Relaxed structures from a DFT study of C on Si's site next to interstitial H in SiC (F-43m)

They can include metastable forms and reference structures, such as a clean host or a free molecule. Learned potentials proposed many of the starting structures, and made any amorphous part.

A periodic cell (C129HSi127, net moment 1 μB), relaxed in DD-r2SCAN (15.3% exact exchange):
257
Lattice="-8.6886 8.6886 8.6886 8.6886 -8.6886 8.6886 8.6886 8.6886 -8.6886" pbc="T T T"
C 11.945 5.429 -5.43
Si 6.525 6.526 -4.361
Si 4.345 4.346 -4.347
Si 13.034 4.341 -4.342
Si 4.34 13.035 -4.342
C 7.602 3.269 -3.271
C 11.95 3.254 -3.255
C 5.436 5.437 -3.269
C 9.775 5.433 -3.263
C 7.606 7.607 -3.264
C 5.432 9.777 -3.263
Si 4.337 2.172 -2.169
Si 8.686 2.178 -2.178
Si 2.171 4.338 -2.169
Si 6.517 4.349 -2.179
Si 10.862 4.342 -2.175
Si 4.348 6.518 -2.179
Si 8.689 6.518 -2.176
Si 2.176 8.687 -2.178
Si 6.517 8.69 -2.176
Si 4.341 10.863 -2.175
C 3.244 1.093 -1.073
C 7.6 1.089 -1.088
C 11.944 1.085 -1.086
C 1.091 3.245 -1.073
C 14.153 3.219 -1.079
C 5.43 3.262 -1.089
C 9.773 3.259 -1.089
C 3.261 5.432 -1.089
C 7.603 5.433 -1.09
C 11.957 5.417 -1.085
C 1.088 7.601 -1.088
C 5.431 7.604 -1.09
C 3.258 9.774 -1.089
C 5.416 11.958 -1.085
C 3.218 14.154 -1.079
Si 4.336 0.005 0.006
Si 8.685 0.002 0.002
Si 15.247 2.11 0.016
Si 2.215 2.216 0.03
Si 6.514 2.174 -0.001
Si 10.859 2.172 -0.001
Si 0.004 4.337 0.006
Si 8.688 4.345 -0.003
Si 13.049 4.325 0.002
Si 4.36 4.362 0.002
Si 2.173 6.515 -0.001
Si 6.522 6.523 -0.003
Si 10.865 6.51 -0.001
Si 0.001 8.686 0.002
Si 4.343 8.689 -0.003
Si 2.171 10.86 -0.001
Si 6.509 10.866 -0.001
Si 4.324 13.05 0.002
Si 2.109 15.248 0.016
H 0.601 0.602 0.603
C 3.244 -1.073 1.093
C 7.6 -1.089 1.09
C 11.944 -1.087 1.086
C 5.429 1.089 1.089
C 9.773 1.086 1.087
C 14.113 1.081 1.082
C -1.074 3.245 1.093
C 3.294 3.295 1.101
C 7.602 3.258 1.084
C 11.948 3.255 1.086
C 1.087 5.43 1.089
C 5.441 5.443 1.085
C 9.775 5.429 1.084
C -1.09 7.601 1.09
C 3.257 7.603 1.084
C 7.605 7.606 1.084
C 1.085 9.774 1.087
C 5.427 9.776 1.084
C 3.254 11.949 1.086
C 1.08 14.114 1.082
C 1.229 1.23 1.231
Si 15.247 0.015 2.111
Si 0.014 15.248 2.111
Si 4.337 -2.169 2.173
Si 8.686 -2.178 2.178
Si 2.215 0.029 2.217
Si 6.514 -0.002 2.175
Si 10.859 -0.001 2.172
Si 0.028 2.216 2.217
Si 4.358 2.183 2.184
Si 8.687 2.171 2.172
Si 13.033 2.17 2.171
Si -2.171 4.338 2.173
Si 6.52 4.346 2.169
Si 10.86 4.344 2.172
Si 2.182 4.359 2.184
Si -0.003 6.515 2.175
Si 4.345 6.521 2.169
Si 8.689 6.516 2.169
Si -2.18 8.687 2.178
Si 2.17 8.688 2.172
Si 6.515 8.69 2.169
Si -0.002 10.86 2.172
Si 4.343 10.861 2.172
Si 2.169 13.035 2.171
C 1.091 -1.073 3.246
C 14.153 -1.079 3.22
C -1.074 1.093 3.246
C -1.08 14.154 3.22
C 7.602 -3.271 3.27
C 11.95 -3.256 3.255
C 5.43 -1.09 3.263
C 9.773 -1.089 3.259
C 3.294 1.101 3.296
C 7.602 1.083 3.258
C 11.948 1.086 3.256
C 1.099 3.295 3.296
C 5.44 3.264 3.265
C 9.774 3.257 3.257
C 14.116 3.258 3.259
C -1.091 5.432 3.263
C 3.263 5.441 3.265
C 7.603 5.428 3.252
C 11.941 5.433 3.263
C 1.082 7.603 3.258
C 5.426 7.604 3.252
C 9.773 7.602 3.257
C -1.09 9.774 3.259
C 3.256 9.775 3.257
C 7.601 9.774 3.257
C 1.085 11.949 3.256
C 5.432 11.943 3.263
Si 2.171 -2.169 4.339
Si 6.517 -2.179 4.35
Si 10.862 -2.175 4.343
Si 0.004 0.005 4.337
Si 8.688 -0.003 4.345
Si 13.049 0.002 4.325
Si -2.171 2.172 4.339
Si 6.52 2.169 4.347
Si 10.86 2.172 4.345
Si 4.344 4.345 4.346
Si 8.684 4.341 4.341
Si -2.181 6.518 4.35
Si 2.168 6.521 4.347
Si 6.507 6.508 4.33
Si -0.005 8.689 4.345
Si 4.34 8.686 4.341
Si 8.681 8.682 4.339
Si -2.176 10.863 4.343
Si 2.171 10.861 4.345
Si 0 13.05 4.325
Si 4.36 0.001 4.362
Si 2.182 2.183 4.36
Si 0 4.362 4.362
Si 10.85 6.519 4.352
Si 6.517 10.851 4.352
C 11.945 -5.43 5.429
C 5.436 -3.27 5.438
C 9.775 -3.264 5.434
C 3.261 -1.09 5.432
C 7.603 -1.09 5.433
C 11.957 -1.086 5.418
C 1.087 1.089 5.431
C 5.441 1.085 5.443
C 9.775 1.084 5.429
C -1.091 3.262 5.432
C 3.263 3.264 5.442
C 7.603 3.252 5.428
C 11.941 3.263 5.433
C -3.271 5.437 5.438
C 1.084 5.443 5.443
C 5.426 5.427 5.427
C 9.764 5.43 5.43
C -1.091 7.604 5.433
C 3.251 7.604 5.428
C 7.586 7.587 5.406
C -3.265 9.776 5.434
C 1.082 9.776 5.429
C 5.429 9.766 5.43
Si 6.525 -4.361 6.527
Si 4.348 -2.179 6.518
Si 8.689 -2.177 6.519
Si 2.173 -0.002 6.516
Si 6.522 -0.003 6.523
Si -0.003 2.174 6.516
Si 4.345 2.169 6.521
Si 8.689 2.169 6.517
Si -2.181 4.349 6.518
Si 2.168 4.346 6.521
Si 6.507 4.329 6.509
Si 10.85 4.351 6.519
Si -4.363 6.526 6.527
Si -0.005 6.523 6.523
Si 4.328 6.508 6.509
Si 8.648 6.5 6.501
Si 6.499 8.649 6.501
Si -2.178 8.69 6.519
Si 2.167 8.69 6.517
Si 4.35 10.851 6.519
C 7.606 -3.264 7.608
C 1.088 -1.089 7.602
C 5.431 -1.09 7.605
C -1.09 1.089 7.602
C 3.257 1.083 7.604
C 7.605 1.084 7.607
C 1.082 3.258 7.604
C 5.426 3.252 7.605
C 9.773 3.256 7.602
C -1.091 5.433 7.605
C 3.251 5.428 7.605
C 7.586 5.406 7.588
C -3.266 7.607 7.608
C 1.082 7.606 7.607
C 5.405 7.587 7.588
C 9.588 7.662 7.662
C 7.66 9.589 7.662
C 8.343 8.345 8.345
Si 6.499 6.5 8.65
Si 6.517 -2.177 8.691
Si 0.001 0.002 8.687
Si 4.343 -0.003 8.689
Si 2.17 2.171 8.688
Si 6.515 2.169 8.691
Si -0.005 4.345 8.689
Si 4.34 4.341 8.686
Si 8.681 4.339 8.683
Si -2.178 6.518 8.691
Si 2.167 6.516 8.691
Si 4.337 8.682 8.683
C 7.66 7.662 9.59
C 5.432 -3.264 9.777
C 3.258 -1.089 9.775
C 1.085 1.086 9.774
C 5.427 1.084 9.777
C -1.09 3.259 9.775
C 3.256 3.257 9.776
C 7.601 3.256 9.774
C -3.265 5.433 9.777
C 1.082 5.429 9.777
C 5.429 5.43 9.766
Si 4.341 -2.175 10.864
Si 2.171 -0.001 10.86
Si -0.002 2.172 10.86
Si 4.343 2.172 10.862
Si -2.176 4.342 10.864
Si 2.171 4.344 10.862
Si 6.517 4.351 10.852
Si 4.35 6.519 10.852
C 3.254 1.086 11.949
C 1.084 3.255 11.949
C 5.432 3.263 11.943
C 5.416 -1.086 11.958
Si 2.169 2.17 13.035
Si 4.324 0.002 13.05
Si 0 4.325 13.05
C 1.08 1.081 14.115
C 3.218 -1.079 14.154
C -1.08 3.219 14.154
Si 2.109 0.015 15.249
Si 0.014 2.11 15.249

A periodic cell (C129HSi127, charge +1), relaxed in r2SCAN:
257
Lattice="-8.7133 8.7133 8.7133 8.7133 -8.7133 8.7133 8.7133 8.7133 -8.7133" pbc="T T T"
Si 4.36 4.361 -4.361
Si 6.546 6.546 -4.372
C 11.987 3.262 -3.263
C 9.804 5.448 -3.272
C 5.453 5.453 -3.281
C 7.628 7.629 -3.273
C 5.448 9.805 -3.272
Si 4.352 2.179 -2.179
Si 8.711 2.184 -2.184
Si 13.073 2.172 -2.171
Si 2.179 4.353 -2.179
Si 6.536 4.362 -2.186
Si 10.894 4.354 -2.18
Si 4.361 6.537 -2.186
Si 8.715 6.536 -2.181
Si 2.183 8.711 -2.184
Si 6.536 8.715 -2.181
Si 4.353 10.894 -2.18
Si 2.171 13.074 -2.171
C 3.25 1.092 -1.076
C 7.622 1.093 -1.092
C 11.977 1.088 -1.089
C 14.196 3.226 -1.08
C 1.091 3.251 -1.076
C 5.445 3.27 -1.093
C 9.801 3.268 -1.092
C 3.27 5.445 -1.093
C 7.625 5.448 -1.093
C 11.992 5.432 -1.089
C 1.092 7.622 -1.092
C 5.447 7.625 -1.093
C 3.268 9.802 -1.092
C 1.088 11.977 -1.089
C 5.431 11.993 -1.089
C 3.225 14.197 -1.08
Si 4.352 0.004 0.004
Si 8.709 0.003 0.003
Si 15.275 2.12 0.029
Si 2.229 2.23 0.027
Si 6.534 2.18 -0.002
Si 10.886 2.18 0.001
Si 13.084 4.34 0.005
Si 0.003 4.353 0.004
Si 4.375 4.375 0.001
Si 8.712 4.357 -0.003
Si 2.179 6.534 -0.002
Si 6.541 6.541 -0.004
Si 0.002 8.71 0.003
Si 4.356 8.713 -0.003
Si 2.179 10.887 0.001
Si 4.339 13.085 0.005
Si 2.119 15.276 0.029
H 0.615 0.616 0.616
C 3.25 -1.076 1.092
C 7.622 -1.092 1.093
C 11.977 -1.09 1.089
C 5.444 1.091 1.091
C 9.8 1.091 1.091
C 14.143 1.086 1.086
C -1.076 3.251 1.092
C 3.305 3.305 1.105
C 7.624 3.267 1.087
C 11.979 3.266 1.09
C 1.09 5.444 1.091
C 9.803 5.444 1.086
C 5.458 5.458 1.089
C -1.093 7.622 1.093
C 3.267 7.624 1.087
C 7.628 7.628 1.086
C 1.091 9.801 1.091
C 5.444 9.803 1.086
C -1.09 11.977 1.089
C 3.266 11.98 1.09
C 1.085 14.144 1.086
C 1.242 1.243 1.243
Si 15.275 0.029 2.12
Si 0.028 15.276 2.12
Si 4.352 -2.179 2.18
Si 8.711 -2.185 2.184
Si 13.073 -2.171 2.172
Si 2.229 0.027 2.23
Si 6.534 -0.003 2.18
Si 10.886 0 2.18
Si 0.026 2.23 2.23
Si 4.373 2.189 2.19
Si 8.71 2.179 2.18
Si 13.062 2.182 2.182
Si -2.18 4.353 2.18
Si 2.189 4.374 2.19
Si 6.539 4.358 2.174
Si 10.889 4.359 2.179
Si -0.003 6.534 2.18
Si 4.357 6.539 2.174
Si 8.714 6.535 2.171
Si -2.185 8.711 2.184
Si 2.179 8.711 2.18
Si 6.534 8.715 2.171
Si 0 10.887 2.18
Si 4.359 10.89 2.179
Si -2.172 13.074 2.172
Si 2.181 13.062 2.182
C 14.196 -1.08 3.226
C -1.081 14.197 3.226
C 11.987 -3.264 3.262
C 1.091 -1.076 3.251
C 5.445 -1.093 3.271
C 9.801 -1.093 3.268
C -1.076 1.092 3.251
C 3.305 1.104 3.305
C 7.624 1.087 3.268
C 11.979 1.09 3.267
C 1.104 3.305 3.305
C 5.457 3.274 3.274
C 9.802 3.271 3.271
C 14.155 3.268 3.268
C -1.094 5.445 3.271
C 7.626 5.444 3.262
C 11.975 5.45 3.274
C 3.273 5.457 3.274
C 1.086 7.624 3.268
C 5.444 7.627 3.262
C -1.093 9.802 3.268
C 3.27 9.803 3.271
C 1.089 11.98 3.267
C 5.449 11.975 3.274
C 3.267 14.156 3.268
Si 13.084 0.005 4.34
Si 6.522 6.523 4.334
Si 8.709 8.71 4.34
Si 0.004 13.085 4.34
Si 4.36 -4.361 4.361
Si 2.179 -2.179 4.353
Si 6.536 -2.186 4.362
Si 10.894 -2.18 4.354
Si 0.003 0.004 4.353
Si 4.375 0 4.376
Si 8.712 -0.004 4.357
Si -2.18 2.179 4.353
Si 2.189 2.189 4.374
Si 6.539 2.174 4.358
Si 10.889 2.179 4.36
Si -4.362 4.361 4.361
Si 0 4.375 4.376
Si 4.356 4.357 4.357
Si 8.707 4.355 4.355
Si -2.187 6.537 4.362
Si 2.173 6.539 4.358
Si -0.004 8.713 4.357
Si 4.354 8.707 4.355
Si -2.18 10.894 4.354
Si 2.178 10.89 4.36
C 9.804 -3.273 5.448
C 3.27 -1.093 5.446
C 7.625 -1.094 5.448
C 11.992 -1.089 5.432
C 1.09 1.091 5.445
C 9.803 1.086 5.445
C -1.094 3.27 5.446
C 7.626 3.262 5.444
C 5.443 5.444 5.444
C -1.094 7.625 5.448
C 3.261 7.627 5.444
C 7.61 7.61 5.422
C -3.273 9.805 5.448
C 1.086 9.803 5.445
C -1.089 11.993 5.432
C 5.453 -3.281 5.454
C 5.458 1.088 5.459
C 3.273 3.274 5.457
C 11.975 3.274 5.45
C -3.281 5.453 5.454
C 1.088 5.458 5.459
C 9.797 5.456 5.456
C 5.455 9.797 5.456
Si 6.546 -4.372 6.547
Si 4.361 -2.186 6.537
Si 8.715 -2.182 6.537
Si 2.179 -0.003 6.535
Si 6.541 -0.004 6.542
Si -0.003 2.18 6.535
Si 4.357 2.174 6.539
Si 8.715 2.171 6.535
Si 6.522 4.334 6.523
Si -2.187 4.362 6.537
Si 2.173 4.358 6.539
Si -4.373 6.546 6.547
Si -0.005 6.541 6.542
Si 4.333 6.523 6.523
Si 8.656 6.506 6.506
Si -2.182 8.715 6.537
Si 2.171 8.715 6.535
Si 6.506 8.657 6.506
C 7.628 -3.273 7.629
C 1.092 -1.092 7.623
C 5.447 -1.094 7.626
C -1.093 1.093 7.623
C 3.267 1.086 7.625
C 7.628 1.086 7.629
C 1.086 3.267 7.625
C 5.444 3.262 7.627
C -1.094 5.448 7.626
C 3.261 5.444 7.627
C 7.61 5.421 7.61
C -3.274 7.629 7.629
C 1.086 7.628 7.629
C 5.421 7.61 7.61
C 9.593 7.715 7.716
C 7.715 9.593 7.716
C 8.405 8.406 8.406
Si 2.183 -2.185 8.712
Si 6.536 -2.182 8.716
Si 0.002 0.003 8.71
Si 4.356 -0.004 8.713
Si -2.185 2.184 8.712
Si 2.179 2.179 8.711
Si 6.534 2.171 8.715
Si 8.709 4.34 8.71
Si -0.004 4.357 8.713
Si 4.354 4.355 8.707
Si -2.182 6.536 8.716
Si 2.171 6.535 8.715
Si 6.506 6.506 8.657
Si 4.339 8.71 8.71
C 7.715 7.715 9.593
C 5.448 -3.273 9.805
C 3.268 -1.093 9.802
C 1.091 1.091 9.801
C 5.444 1.086 9.804
C -1.093 3.268 9.802
C 3.27 3.271 9.803
C -3.273 5.448 9.805
C 1.086 5.444 9.804
C 5.455 5.456 9.797
Si 4.353 -2.18 10.895
Si 2.179 0 10.887
Si 0 2.18 10.887
Si 4.359 2.179 10.89
Si -2.18 4.354 10.895
Si 2.178 4.359 10.89
C 1.088 -1.09 11.977
C 5.431 -1.089 11.993
C -1.09 1.088 11.977
C 3.266 1.09 11.98
C 1.089 3.266 11.98
C 5.449 3.274 11.975
C -1.089 5.432 11.993
Si 2.171 -2.171 13.074
Si 4.339 0.005 13.085
Si -2.172 2.172 13.074
Si 2.181 2.182 13.062
Si 0.004 4.34 13.085
C 1.085 1.086 14.144
C 3.225 -1.08 14.197
C -1.081 3.226 14.197
C 3.267 3.268 14.156
Si 2.119 0.029 15.276
Si 0.028 2.12 15.276

A periodic cell (C129HSi127, net moment 1 μB), relaxed in r2SCAN:
257
Lattice="-8.7133 8.7133 8.7133 8.7133 -8.7133 8.7133 8.7133 8.7133 -8.7133" pbc="T T T"
C 11.979 5.444 -5.445
Si 4.358 4.359 -4.359
Si 13.071 4.354 -4.354
Si 6.544 6.545 -4.373
Si 4.352 13.072 -4.354
C 7.623 3.279 -3.28
C 11.984 3.263 -3.264
C 9.803 5.449 -3.273
C 5.451 5.453 -3.279
C 7.628 7.629 -3.273
C 5.448 9.804 -3.273
Si 4.349 2.179 -2.175
Si 8.71 2.184 -2.184
Si 2.177 4.35 -2.175
Si 6.535 4.361 -2.185
Si 10.893 4.355 -2.181
Si 4.36 6.537 -2.185
Si 8.714 6.537 -2.182
Si 2.183 8.712 -2.184
Si 6.536 8.715 -2.182
Si 4.353 10.894 -2.181
C 3.253 1.096 -1.076
C 7.621 1.092 -1.091
C 11.978 1.088 -1.089
C 14.193 3.228 -1.082
C 1.095 3.254 -1.076
C 5.446 3.271 -1.092
C 9.801 3.268 -1.092
C 3.27 5.447 -1.092
C 7.625 5.448 -1.093
C 11.991 5.433 -1.088
C 1.091 7.623 -1.091
C 5.447 7.626 -1.093
C 3.267 9.802 -1.092
C 5.431 11.992 -1.088
C 3.227 14.194 -1.082
Si 4.348 0.005 0.006
Si 8.71 0.002 0.002
Si 15.29 2.117 0.016
Si 2.221 2.223 0.03
Si 6.533 2.18 -0.001
Si 10.89 2.178 -0.001
Si 0.004 4.349 0.006
Si 13.086 4.337 0.002
Si 4.373 4.374 0.002
Si 8.712 4.357 -0.003
Si 2.179 6.534 -0.001
Si 6.54 6.541 -0.003
Si 10.896 6.529 -0.001
Si 0.001 8.711 0.002
Si 4.356 8.714 -0.003
Si 2.177 10.891 -0.001
Si 6.528 10.897 -0.001
Si 4.336 13.087 0.002
Si 2.116 15.291 0.016
H 0.6 0.601 0.602
C 3.253 -1.076 1.096
C 7.621 -1.092 1.093
C 11.978 -1.09 1.089
C 5.444 1.092 1.092
C 9.801 1.089 1.09
C 14.153 1.084 1.085
C -1.077 3.254 1.096
C 3.303 3.305 1.104
C 7.624 3.267 1.087
C 11.982 3.264 1.089
C 1.09 5.446 1.092
C 9.803 5.444 1.087
C 5.457 5.458 1.088
C -1.093 7.623 1.093
C 3.266 7.625 1.087
C 7.627 7.628 1.087
C 1.088 9.802 1.09
C 5.443 9.804 1.087
C 3.263 11.983 1.089
C 1.083 14.154 1.085
C 1.232 1.233 1.234
Si 15.29 0.015 2.117
Si 0.014 15.291 2.117
Si 4.349 -2.176 2.179
Si 8.71 -2.185 2.184
Si 2.221 0.029 2.223
Si 6.533 -0.002 2.181
Si 10.89 -0.001 2.179
Si 0.028 2.223 2.223
Si 4.37 2.189 2.19
Si 8.711 2.178 2.178
Si 13.07 2.177 2.177
Si -2.177 4.35 2.179
Si 2.188 4.372 2.19
Si 6.538 4.359 2.176
Si 10.891 4.356 2.179
Si -0.003 6.534 2.181
Si 4.357 6.539 2.176
Si 8.714 6.535 2.175
Si -2.186 8.712 2.184
Si 2.176 8.713 2.178
Si 6.534 8.715 2.175
Si -0.002 10.891 2.179
Si 4.355 10.892 2.179
Si 2.175 13.072 2.177
C 14.193 -1.082 3.229
C -1.084 14.194 3.229
C 7.623 -3.281 3.279
C 11.984 -3.265 3.264
C 1.095 -1.076 3.255
C 5.446 -1.093 3.272
C 9.801 -1.092 3.269
C -1.077 1.096 3.255
C 3.303 1.104 3.305
C 7.624 1.086 3.268
C 11.982 1.089 3.265
C 1.102 3.305 3.305
C 5.456 3.273 3.274
C 9.802 3.266 3.267
C 14.156 3.267 3.268
C -1.094 5.447 3.272
C 7.625 5.443 3.262
C 11.975 5.448 3.273
C 3.272 5.457 3.274
C 1.085 7.625 3.268
C 5.442 7.626 3.262
C 9.8 7.623 3.266
C -1.094 9.802 3.269
C 3.265 9.803 3.267
C 7.622 9.802 3.266
C 1.088 11.983 3.265
C 5.447 11.977 3.273
Si 0.004 0.005 4.349
Si 13.086 0.002 4.338
Si 6.525 6.526 4.342
Si 0.001 13.087 4.338
Si 2.177 -2.176 4.351
Si 6.535 -2.186 4.362
Si 10.893 -2.181 4.355
Si 4.373 0.001 4.374
Si 8.712 -0.003 4.358
Si -2.177 2.179 4.351
Si 2.188 2.189 4.372
Si 6.538 2.175 4.359
Si 10.891 2.178 4.357
Si 0 4.374 4.374
Si 4.356 4.358 4.358
Si 8.709 4.353 4.354
Si -2.187 6.537 4.362
Si 2.174 6.539 4.359
Si 10.881 6.537 4.364
Si -0.005 8.714 4.358
Si 4.352 8.71 4.354
Si 8.706 8.707 4.351
Si -2.183 10.894 4.355
Si 2.177 10.892 4.357
Si 6.536 10.882 4.364
C 11.98 -5.446 5.445
C 9.803 -3.273 5.449
C 3.27 -1.093 5.448
C 7.625 -1.093 5.449
C 11.991 -1.089 5.433
C 1.09 1.092 5.446
C 9.803 1.087 5.445
C -1.094 3.271 5.448
C 7.625 3.261 5.444
C 11.975 3.272 5.449
C 5.441 5.442 5.443
C 9.792 5.445 5.446
C -1.095 7.626 5.449
C 3.26 7.626 5.444
C 7.607 7.609 5.421
C -3.274 9.804 5.449
C 1.086 9.804 5.445
C 5.444 9.794 5.446
C 5.451 -3.279 5.453
C 5.457 1.088 5.459
C 3.272 3.273 5.457
C -3.28 5.453 5.453
C 1.087 5.458 5.459
Si 6.544 -4.374 6.546
Si 4.36 -2.186 6.537
Si 8.714 -2.183 6.537
Si 2.179 -0.002 6.534
Si 6.54 -0.003 6.542
Si -0.003 2.18 6.534
Si 4.357 2.175 6.54
Si 8.714 2.175 6.535
Si 6.525 4.341 6.527
Si -2.187 4.361 6.537
Si 2.174 4.359 6.54
Si 10.881 4.364 6.538
Si -4.375 6.545 6.546
Si -0.004 6.541 6.542
Si 4.34 6.526 6.527
Si 8.672 6.519 6.519
Si -2.184 8.715 6.538
Si 2.173 8.715 6.535
Si 6.518 8.673 6.519
Si 4.362 10.882 6.538
C 7.628 -3.274 7.629
C 1.091 -1.092 7.623
C 5.447 -1.093 7.627
C -1.093 1.092 7.623
C 3.266 1.086 7.625
C 7.627 1.087 7.628
C 1.085 3.267 7.625
C 5.442 3.261 7.626
C 9.8 3.266 7.624
C -1.095 5.448 7.627
C 3.26 5.443 7.626
C 7.607 5.421 7.609
C -3.275 7.629 7.629
C 1.086 7.628 7.628
C 5.42 7.609 7.609
C 9.614 7.684 7.685
C 7.683 9.615 7.685
C 8.371 8.373 8.373
Si 6.536 -2.183 8.716
Si 0.001 0.002 8.712
Si 4.356 -0.003 8.714
Si 2.176 2.178 8.713
Si 6.534 2.175 8.715
Si -0.005 4.357 8.714
Si 4.352 4.353 8.711
Si 8.706 4.351 8.707
Si -2.184 6.537 8.716
Si 2.174 6.535 8.715
Si 6.518 6.519 8.674
Si 4.35 8.707 8.707
C 7.683 7.684 9.616
C 5.448 -3.273 9.805
C 3.267 -1.092 9.803
C 1.088 1.089 9.802
C 5.443 1.087 9.805
C -1.094 3.268 9.803
C 3.265 3.266 9.804
C 7.622 3.266 9.802
C -3.274 5.449 9.805
C 1.086 5.444 9.805
C 5.444 5.445 9.794
Si 4.353 -2.181 10.895
Si 2.177 -0.001 10.891
Si -0.002 2.178 10.891
Si 4.355 2.178 10.893
Si -2.183 4.355 10.895
Si 2.177 4.356 10.893
Si 6.536 4.364 10.883
Si 4.362 6.537 10.883
C 5.431 -1.089 11.992
C 3.263 1.089 11.983
C 1.088 3.264 11.983
C 5.447 3.272 11.977
Si 4.336 0.002 13.087
Si 2.175 2.177 13.072
Si 0 4.337 13.087
C 3.227 -1.082 14.195
C 1.083 1.084 14.155
C -1.084 3.228 14.195
Si 2.116 0.015 15.292
Si 0.014 2.117 15.292
